Relaxed crystal structures

Ho2NiMnO6 (P21/c), relaxed in r2SCAN+U:
{"group": "P2_1/c", "cell": {"a": 5.187, "b": 5.532, "c": 9.045, "beta": 124.46}, "sites": [["Ho", "4e", 0.2287, 0.0733, 0.7489], ["Ni", "2a", 0, 0, 0], ["Mn", "2d", 0.5, 0, 0.5], ["O", "4e", 0.1484, 0.186, 0.4475], ["O", "4e", 0.2614, 0.7071, 0.4423], ["O", "4e", 0.3674, 0.0366, 0.2581]]}

La2NiMnO6 (P21/c), relaxed in HSE06:
{"group": "P2_1/n", "cell": {"a": 5.484, "b": 5.469, "c": 7.724, "beta": 89.83}, "sites": [["La", "4e", 0.9942, 0.028, 0.2502], ["Ni", "2b", 0.5, 0, 0], ["Mn", "2c", 0, 0.5, 0], ["O", "4e", 0.069, 0.4893, 0.2401], ["O", "4e", 0.7327, 0.2868, 0.0366], ["O", "4e", 0.7114, 0.2696, 0.4626]]}

Tl2NiMnO6 (P21/c), relaxed in r2SCAN+U:
{"group": "P2_1/n", "cell": {"a": 5.297, "b": 5.417, "c": 7.665, "beta": 89.96}, "sites": [["Tl", "4e", 0.9844, 0.0497, 0.2515], ["Ni", "2b", 0.5, 0, 0], ["Mn", "2c", 0, 0.5, 0], ["O", "4e", 0.107, 0.4518, 0.2394], ["O", "4e", 0.7086, 0.3065, 0.0541], ["O", "4e", 0.6879, 0.2896, 0.4386]]}

La2NiCoO6 (P21/c), relaxed in HSE06:
{"group": "P2_1/n", "cell": {"a": 5.466, "b": 5.423, "c": 7.678, "beta": 89.77}, "sites": [["La", "4e", 0.9952, 0.0241, 0.2499], ["Ni", "2b", 0.5, 0, 0], ["Co", "2c", 0, 0.5, 0], ["O", "4e", 0.0657, 0.4913, 0.2399], ["O", "4e", 0.7363, 0.2837, 0.0357], ["O", "4e", 0.7133, 0.2675, 0.465]]}

Ac2NiCoO6 (R-3), relaxed in r2SCAN+U:
{"group": "R-3", "cell": {"a": 5.539, "c": 13.525}, "sites": [["Ac", "6c", 0, 0, 0.25], ["Ni", "3a", 0, 0, 0], ["Co", "3b", 0, 0, 0.5], ["O", "18f", 0.5143, 0.9912, 0.2483]]}

Ac2NiCoO6 (P4/mmm), relaxed in r2SCAN+U:
{"group": "P4/mmm", "cell": {"a": 3.913, "c": 7.829}, "sites": [["Ac", "2h", 0.5, 0.5, 0.2479], ["Ni", "1a", 0, 0, 0], ["Co", "1b", 0, 0, 0.5], ["O", "2f", 0, 0.5, 0], ["O", "2e", 0, 0.5, 0.5], ["O", "2g", 0, 0, 0.2551]]}

Ac2NiCoO6 (P4/mmm), relaxed in r2SCAN+U:
{"group": "P4/mmm", "cell": {"a": 5.53, "c": 3.919}, "sites": [["Ac", "2e", 0, 0.5, 0.5], ["Ni", "1a", 0, 0, 0], ["Co", "1c", 0.5, 0.5, 0], ["O", "4j", 0.2551, 0.2551, 0], ["O", "1b", 0, 0, 0.5], ["O", "1d", 0.5, 0.5, 0.5]]}
